Relaxed structures: P42/mnm IrO2(100) on I41/amd TiO2(101)

4 cells of IrO2(100) on 3 of TiO2(101), with [01-1] along [1-1-1]; the film is strained by +3.7% and −0.8% in the plane and −2.1% along its normal. The learned potential PET-MAD placed the film on the substrate, for up to three pairs of terminations. DFT then relaxed up to 6 Å on each side of the interface, with the rest of the substrate held and the rest of the film rigid, and the same atoms of each slab alone.

The strained slab of P42/mnm IrO2(100) alone (24 Ir and 48 O atoms), relaxed in r2SCAN+rVV10:
72
Lattice="1.8927 5.1208 0 -9.4633 5.1208 0 0 0 26.88" pbc="T T F"
O -6.545 4.737 7.051
O -0.867 4.738 7.051
O -8.437 7.298 7.051
O -2.759 7.298 7.05
Ir -0.47 3.069 7.977
Ir -8.041 5.629 7.977
Ir -2.363 5.63 7.976
Ir -4.255 8.19 7.977
O -0.274 1.238 8.783
O -2.166 3.799 8.784
O -4.059 6.359 8.784
O -5.952 8.919 8.784
O -4.962 3.796 9.301
O 0.715 3.796 9.301
O -6.855 6.356 9.301
O -1.177 6.357 9.301
Ir -3.315 3.02 10.15
Ir 0.471 5.581 10.15
Ir -7.1 8.141 10.15
Ir -5.207 5.581 10.15
O -1.673 2.237 11.005
O -3.565 4.798 11.005
O -5.458 7.358 11.005
O -7.351 9.919 11.005
O -6.407 4.789 11.495
O -0.729 4.789 11.495
O -8.3 7.35 11.495
O -2.622 7.35 11.495
Ir -0.48 3.014 12.349
Ir -8.05 5.574 12.349
Ir -2.372 5.574 12.349
Ir -4.265 8.134 12.349
O -0.238 1.231 13.189
O -2.13 3.791 13.189
O -4.023 6.351 13.189
O -5.916 8.912 13.189
O -4.967 3.789 13.693
O 0.711 3.789 13.693
O -6.86 6.35 13.693
O -1.182 6.35 13.693
Ir -3.314 3.007 14.536
Ir -5.207 5.567 14.536
Ir 0.471 5.567 14.536
Ir -7.099 8.128 14.536
O -1.671 2.219 15.407
O -3.564 4.78 15.407
O -5.457 7.34 15.407
O -7.349 9.901 15.407
O -6.413 4.778 15.858
O -0.735 4.778 15.858
O -8.306 7.338 15.858
O -2.628 7.338 15.858
Ir -0.478 3.009 16.738
Ir -8.048 5.57 16.738
Ir -2.37 5.57 16.738
Ir -4.263 8.13 16.738
O -0.195 1.259 17.648
O -2.087 3.82 17.648
O -3.98 6.38 17.648
O -5.873 8.94 17.648
O -4.979 3.801 18.063
O 0.699 3.802 18.063
O -6.872 6.362 18.063
O -1.194 6.362 18.063
Ir -3.302 3.051 18.916
Ir -5.195 5.611 18.916
Ir 0.483 5.611 18.916
Ir -7.087 8.171 18.916
O -1.928 2.073 19.918
O -3.82 4.633 19.918
O -5.713 7.194 19.918
O -7.606 9.754 19.918
